Relaxed surfaces of CuMgZr2 (P4/mmm)

Miller indices refer to the conventional cell with roughly a = 3.2 Å, c = 7.7 Å. A slab's termination, or an adsorbate's site, needn't be the most stable one. Unless it was free, the lattice is the bulk crystal's, which may come from another functional.

A (001) slab with H added as an adsorbate (8 Cu, 1 H, 8 Mg and 16 Zr atoms, net moment 1.3 μB), relaxed in r2SCAN with the first 16 atoms held:
33
Lattice="6.4331 0 0 0 6.4331 0 0 0 28.2885" pbc="T T F"
Mg 0 0 6.289
Mg 3.217 0 6.289
Mg 0 3.217 6.289
Mg 3.217 3.217 6.289
Zr 1.608 1.608 8.441
Zr 4.825 1.608 8.441
Zr 1.608 4.825 8.441
Zr 4.825 4.825 8.441
Cu 0 0 10.126
Cu 3.217 0 10.126
Cu 0 3.217 10.126
Cu 3.217 3.217 10.126
Zr 1.608 1.608 11.786
Zr 4.825 1.608 11.786
Zr 1.608 4.825 11.786
Zr 4.825 4.825 11.786
Mg 3.241 0 14.01
Mg 6.409 0 14.01
Mg 3.241 3.217 14.007
Mg 6.408 3.217 14.007
Zr 1.608 1.621 16.194
Zr 1.608 4.812 16.194
Zr 4.825 1.613 16.317
Zr 4.825 4.82 16.317
Cu 0.216 0 17.939
Cu 3.001 0 17.939
Cu 0.251 3.217 17.987
Cu 2.965 3.217 17.987
Zr 4.825 1.639 19.316
Zr 4.825 4.794 19.316
Zr 1.608 1.53 19.706
Zr 1.608 4.903 19.706
H 1.608 0 21.044

A (001) slab (8 Cu, 8 Mg and 16 Zr atoms, net moment 2.1 μB), relaxed in r2SCAN with the first 16 atoms held:
32
Lattice="6.4331 0 0 0 6.4331 0 0 0 28.2885" pbc="T T F"
Mg 0 0 6.289
Mg 3.217 0 6.289
Mg 0 3.217 6.289
Mg 3.217 3.217 6.289
Zr 1.608 1.608 8.441
Zr 4.825 1.608 8.441
Zr 1.608 4.825 8.441
Zr 4.825 4.825 8.441
Cu 0 0 10.126
Cu 3.217 0 10.126
Cu 0 3.217 10.126
Cu 3.217 3.217 10.126
Zr 1.608 1.608 11.786
Zr 4.825 1.608 11.786
Zr 1.608 4.825 11.786
Zr 4.825 4.825 11.786
Mg 3.247 0 14.01
Mg 6.402 0 14.01
Mg 3.247 3.217 14.01
Mg 6.403 3.217 14.01
Zr 1.608 1.611 16.177
Zr 1.608 4.822 16.177
Zr 4.825 1.611 16.335
Zr 4.825 4.822 16.335
Cu 0.216 0 17.943
Cu 3 0 17.943
Cu 0.224 3.217 17.961
Cu 2.993 3.217 17.961
Zr 4.825 1.612 19.365
Zr 4.825 4.821 19.365
Zr 1.608 1.599 19.648
Zr 1.608 4.834 19.648
